Relaxed surfaces of CuAlZn2Se4 (I-42m)

Miller indices refer to the conventional cell with roughly a = 5.7 Å, c = 11.2 Å. A slab's termination, or an adsorbate's site, needn't be the most stable one. Unless it was free, the lattice is the bulk crystal's, which may come from another functional.

A (101) slab (4 Al, 4 Cu, 16 Se and 8 Zn atoms), relaxed in r2SCAN:
32
Lattice="5.63 0 0 0 12.5291 0 0 0 24.1992" pbc="T T F"
Se 1.268 4.494 7.548
Se 4.039 10.539 7.578
Cu 5.6 12.067 8.053
Zn 2.573 3.035 8.722
Se 4.193 6.824 8.832
Zn 5.314 8.906 8.82
Se 1.636 0.711 8.997
Al 0.1 5.094 9.464
Al 2.911 11.268 9.556
Se 4.36 3.203 10.255
Se 1.515 9.421 10.256
Zn 0.045 1.214 10.844
Zn 2.907 7.406 10.809
Se 1.413 5.599 11.449
Se 4.282 11.833 11.458
Cu 2.874 3.777 12.074
Cu 0.059 9.957 12.125
Se 1.467 1.901 12.741
Se 4.228 8.135 12.75
Zn 0.092 6.328 13.39
Zn 2.86 12.52 13.355
Se 4.33 4.313 13.943
Se 1.545 10.531 13.944
Al 0.096 2.466 14.643
Al 2.915 8.64 14.735
Se 4.451 0.494 15.202
Zn 2.499 4.828 15.379
Se 1.378 6.91 15.367
Zn 5.388 10.699 15.477
Cu 2.785 1.667 16.146
Se 1.224 3.195 16.621
Se 4.083 9.24 16.652

A (101) slab with CO added as an adsorbate (8 Al, 1 C, 8 Cu, 1 O, 32 Se and 16 Zn atoms), relaxed in r2SCAN with the first 34 atoms held:
66
Lattice="11.26 0 0 0 12.5291 0 0 0 24.1992" pbc="T T F"
Se 1.268 4.494 6.298
Se 6.898 4.494 6.298
Se 4.039 10.539 6.328
Se 9.669 10.539 6.328
Cu 5.6 12.067 6.803
Cu 11.23 12.067 6.803
Zn 2.573 3.035 7.472
Zn 8.203 3.035 7.472
Se 4.193 6.824 7.582
Se 9.823 6.824 7.582
Zn 5.314 8.906 7.57
Zn 10.944 8.906 7.57
Se 1.636 0.711 7.747
Se 7.266 0.711 7.747
Al 0.1 5.094 8.214
Al 5.73 5.094 8.214
Al 2.911 11.268 8.306
Al 8.541 11.268 8.306
Se 4.36 3.203 9.005
Se 9.99 3.203 9.005
Se 1.515 9.421 9.006
Se 7.145 9.421 9.006
Zn 0.045 1.214 9.594
Zn 5.675 1.214 9.594
Zn 2.907 7.406 9.559
Zn 8.537 7.406 9.559
Se 1.413 5.599 10.199
Se 7.043 5.599 10.199
Se 4.282 11.833 10.208
Se 9.912 11.833 10.208
Cu 2.874 3.777 10.824
Cu 8.504 3.777 10.824
Cu 0.059 9.957 10.875
Cu 5.689 9.957 10.875
Se 1.465 1.905 11.472
Se 7.084 1.896 11.506
Se 4.229 8.138 11.497
Se 9.853 8.135 11.509
Zn 2.847 -0.001 12.085
Zn 0.099 6.334 12.149
Zn 5.732 6.342 12.138
Zn 8.482 12.513 12.099
Se 4.351 4.326 12.664
Se 9.969 4.313 12.706
Se 1.548 10.528 12.689
Se 7.163 10.543 12.701
Al 0.111 2.463 13.38
Al 5.703 2.478 13.398
Al 2.926 8.642 13.489
Al 8.529 8.649 13.491
Se 10.082 0.497 13.946
Se 4.331 0.582 13.984
Zn 2.527 4.804 14.102
Zn 8.127 4.824 14.133
Se 1.406 6.891 14.125
Se 7.006 6.909 14.124
Zn 11.001 10.698 14.194
Zn 5.327 10.851 14.171
Cu 8.41 1.663 14.885
Se 1.364 3.086 15.293
Cu 2.492 1.019 15.427
Se 6.849 3.188 15.373
Se 9.721 9.243 15.397
Se 4.112 9.31 15.37
C 1.952 12.291 16.625
O 1.573 11.588 17.429

A (101) slab (8 Al, 8 Cu, 32 Se and 16 Zn atoms), relaxed in r2SCAN with the first 34 atoms held:
64
Lattice="11.26 0 0 0 12.5291 0 0 0 24.1992" pbc="T T F"
Se 1.268 4.494 6.298
Se 6.898 4.494 6.298
Se 4.039 10.539 6.328
Se 9.669 10.539 6.328
Cu 5.6 12.067 6.803
Cu 11.23 12.067 6.803
Zn 2.573 3.035 7.472
Zn 8.203 3.035 7.472
Se 4.193 6.824 7.582
Se 9.823 6.824 7.582
Zn 5.314 8.906 7.57
Zn 10.944 8.906 7.57
Se 1.636 0.711 7.747
Se 7.266 0.711 7.747
Al 0.1 5.094 8.214
Al 5.73 5.094 8.214
Al 2.911 11.268 8.306
Al 8.541 11.268 8.306
Se 4.36 3.203 9.005
Se 9.99 3.203 9.005
Se 1.515 9.421 9.006
Se 7.145 9.421 9.006
Zn 0.045 1.214 9.594
Zn 5.675 1.214 9.594
Zn 2.907 7.406 9.559
Zn 8.537 7.406 9.559
Se 1.413 5.599 10.199
Se 7.043 5.599 10.199
Se 4.282 11.833 10.208
Se 9.912 11.833 10.208
Cu 2.874 3.777 10.824
Cu 8.504 3.777 10.824
Cu 0.059 9.957 10.875
Cu 5.689 9.957 10.875
Se 1.466 1.903 11.492
Se 7.095 1.902 11.492
Se 4.228 8.134 11.5
Se 9.859 8.135 11.5
Zn 0.091 6.327 12.14
Zn 5.723 6.328 12.14
Zn 2.861 12.523 12.104
Zn 8.49 12.521 12.104
Se 4.329 4.315 12.694
Se 9.959 4.314 12.694
Se 1.547 10.532 12.693
Se 7.176 10.531 12.693
Al 0.096 2.466 13.396
Al 5.725 2.468 13.395
Al 2.914 8.64 13.484
Al 8.545 8.641 13.486
Se 4.448 0.495 13.955
Se 10.079 0.494 13.953
Zn 2.497 4.828 14.13
Zn 8.127 4.827 14.13
Se 1.378 6.911 14.117
Se 7.009 6.911 14.117
Zn 5.389 10.702 14.225
Zn 11.021 10.701 14.225
Cu 2.781 1.663 14.901
Cu 8.412 1.664 14.895
Se 1.222 3.196 15.374
Se 6.853 3.195 15.373
Se 4.088 9.239 15.399
Se 9.716 9.243 15.4

A (101) slab (8 Al, 8 Cu, 32 Se and 16 Zn atoms), relaxed in HSE06+D4 with the first 34 atoms held:
64
Lattice="11.26 0 0 0 12.5291 0 0 0 24.1992" pbc="T T F"
Se 1.268 4.494 6.298
Se 6.898 4.494 6.298
Se 4.039 10.539 6.328
Se 9.669 10.539 6.328
Cu 5.6 12.067 6.803
Cu 11.23 12.067 6.803
Zn 2.573 3.035 7.472
Zn 8.203 3.035 7.472
Se 4.193 6.824 7.582
Se 9.823 6.824 7.582
Zn 5.314 8.906 7.57
Zn 10.944 8.906 7.57
Se 1.636 0.711 7.747
Se 7.266 0.711 7.747
Al 0.1 5.094 8.214
Al 5.73 5.094 8.214
Al 2.911 11.268 8.306
Al 8.541 11.268 8.306
Se 4.36 3.203 9.005
Se 9.99 3.203 9.005
Se 1.515 9.421 9.006
Se 7.145 9.421 9.006
Zn 0.045 1.214 9.594
Zn 5.675 1.214 9.594
Zn 2.907 7.406 9.559
Zn 8.537 7.406 9.559
Se 1.413 5.599 10.199
Se 7.043 5.599 10.199
Se 4.282 11.833 10.208
Se 9.912 11.833 10.208
Cu 2.874 3.777 10.824
Cu 8.504 3.777 10.824
Cu 0.059 9.957 10.875
Cu 5.689 9.957 10.875
Se 1.461 1.903 11.479
Se 7.091 1.903 11.479
Se 4.222 8.134 11.486
Se 9.852 8.134 11.486
Zn 2.856 0 12.077
Zn 8.486 0 12.077
Zn 0.087 6.335 12.121
Zn 5.717 6.335 12.121
Se 4.338 4.32 12.679
Se 9.968 4.32 12.679
Se 1.568 10.535 12.675
Se 7.198 10.535 12.675
Al 0.091 2.475 13.357
Al 5.721 2.475 13.357
Al 2.916 8.645 13.451
Al 8.546 8.645 13.451
Se 4.459 0.504 13.905
Se 10.089 0.504 13.905
Zn 2.495 4.847 14.101
Zn 8.125 4.847 14.101
Se 1.375 6.934 14.088
Se 7.005 6.934 14.088
Zn 5.398 10.715 14.192
Zn 11.028 10.715 14.192
Cu 2.785 1.653 14.892
Cu 8.415 1.653 14.892
Se 1.208 3.202 15.323
Se 6.838 3.202 15.323
Se 4.099 9.229 15.355
Se 9.729 9.229 15.355

A (101) slab with CO added as an adsorbate (8 Al, 1 C, 8 Cu, 1 O, 32 Se and 16 Zn atoms), relaxed in HSE06+D4 with the first 34 atoms held:
66
Lattice="11.26 0 0 0 12.5291 0 0 0 24.1992" pbc="T T F"
Se 1.268 4.494 6.298
Se 6.898 4.494 6.298
Se 4.039 10.539 6.328
Se 9.669 10.539 6.328
Cu 5.6 12.067 6.803
Cu 11.23 12.067 6.803
Zn 2.573 3.035 7.472
Zn 8.203 3.035 7.472
Se 4.193 6.824 7.582
Se 9.823 6.824 7.582
Zn 5.314 8.906 7.57
Zn 10.944 8.906 7.57
Se 1.636 0.711 7.747
Se 7.266 0.711 7.747
Al 0.1 5.094 8.214
Al 5.73 5.094 8.214
Al 2.911 11.268 8.306
Al 8.541 11.268 8.306
Se 4.36 3.203 9.005
Se 9.99 3.203 9.005
Se 1.515 9.421 9.006
Se 7.145 9.421 9.006
Zn 0.045 1.214 9.594
Zn 5.675 1.214 9.594
Zn 2.907 7.406 9.559
Zn 8.537 7.406 9.559
Se 1.413 5.599 10.199
Se 7.043 5.599 10.199
Se 4.282 11.833 10.208
Se 9.912 11.833 10.208
Cu 2.874 3.777 10.824
Cu 8.504 3.777 10.824
Cu 0.059 9.957 10.875
Cu 5.689 9.957 10.875
Se 1.46 1.906 11.46
Se 7.078 1.899 11.493
Se 4.222 8.137 11.485
Se 9.847 8.133 11.496
Zn 2.847 0.011 12.062
Zn 0.093 6.337 12.131
Zn 5.725 6.346 12.119
Zn 8.473 12.521 12.068
Se 4.357 4.331 12.654
Se 9.979 4.314 12.694
Se 1.575 10.532 12.669
Se 7.187 10.542 12.682
Al 0.11 2.466 13.348
Al 5.699 2.486 13.365
Al 2.925 8.643 13.456
Al 8.527 8.645 13.458
Se 10.091 0.501 13.891
Se 4.35 0.588 13.937
Zn 2.527 4.813 14.089
Zn 8.131 4.839 14.112
Se 1.405 6.908 14.097
Se 7.002 6.924 14.098
Zn 10.992 10.7 14.128
Zn 5.339 10.857 14.136
Cu 8.417 1.645 14.883
Se 1.343 3.086 15.258
Se 6.839 3.189 15.328
Se 9.738 9.228 15.347
Se 4.123 9.299 15.326
Cu 2.5 1.025 15.37
C 1.89 12.205 16.489
O 1.453 11.442 17.188
